Relaxed structures: Fm-3m Li3Sb(100) on Fm-3m NaI(100)

1 cell of Li3Sb(100) on 1 of NaI(100), with [01-1] along [011]; the film is strained by −2.2% and −2.2% in the plane and +2.6% along its normal. The learned potential PET-MAD placed the film on the substrate, for up to three pairs of terminations. DFT then relaxed up to 6 Å on each side of the interface, with the rest of the substrate held and the rest of the film rigid, and the same atoms of each slab alone.

The interface (6 I, 21 Li, 6 Na and 7 Sb atoms), relaxed in r2SCAN+rVV10:
40
Lattice="4.512 0 0 0 4.512 0 0 0 53.76" pbc="T T F"
I 0.006 4.511 6.563
Na 2.263 2.256 6.736
Na 0.012 0.005 9.773
I 2.259 2.257 9.838
I 0 0 12.995
Na 2.256 2.256 12.995
Na 0 0 16.186
I 2.256 2.256 16.186
Na 2.265 2.242 19.329
I 0.009 4.497 19.36
I 2.27 2.228 22.514
Na 0.015 4.484 22.52
Li 0.018 2.227 24.46
Sb 0.015 4.48 25.859
Li 2.273 2.19 26.021
Li 0.016 2.221 27.541
Li 2.272 4.464 27.526
Sb 2.272 2.214 29.207
Li 0.016 4.477 29.172
Li 0.016 2.217 30.874
Li 2.272 4.473 30.874
Li 2.272 2.217 32.548
Sb 0.016 4.473 32.548
Li 0.016 2.217 34.223
Li 2.272 4.473 34.223
Sb 2.272 2.217 35.897
Li 0.016 4.473 35.897
Li 0.016 2.217 37.572
Li 2.272 4.473 37.572
Li 2.272 2.217 39.247
Sb 0.016 4.473 39.247
Li 0.016 2.217 40.921
Li 2.272 4.473 40.921
Sb 2.269 2.217 42.548
Li 0.019 4.471 42.56
Li 0.018 2.218 44.19
Li 2.274 4.471 44.214
Li 2.273 2.209 45.622
Sb 0.018 4.479 45.914
Li 0.016 2.224 47.328

The strained slab of Fm-3m Li3Sb(100) alone (21 Li and 7 Sb atoms), relaxed in r2SCAN+rVV10:
28
Lattice="4.512 0 0 0 4.512 0 0 0 36" pbc="T T F"
Li 0.014 2.216 6.514
Sb 0.013 4.472 7.954
Li 2.27 2.212 8.214
Li 0.013 2.215 9.663
Li 2.269 4.47 9.657
Sb 2.269 2.214 11.32
Li 0.014 4.47 11.303
Li 0.013 2.214 12.976
Li 2.269 4.47 12.976
Li 2.269 2.214 14.651
Sb 0.013 4.47 14.651
Li 0.013 2.214 16.325
Li 2.269 4.47 16.325
Sb 2.269 2.214 18
Li 0.013 4.47 18
Li 0.013 2.214 19.675
Li 2.269 4.47 19.675
Li 2.269 2.214 21.349
Sb 0.013 4.47 21.349
Li 0.013 2.214 23.024
Li 2.269 4.47 23.024
Sb 2.267 2.214 24.651
Li 0.016 4.468 24.663
Li 0.015 2.216 26.292
Li 2.271 4.468 26.316
Li 2.27 2.207 27.724
Sb 0.015 4.476 28.017
Li 0.013 2.221 29.431
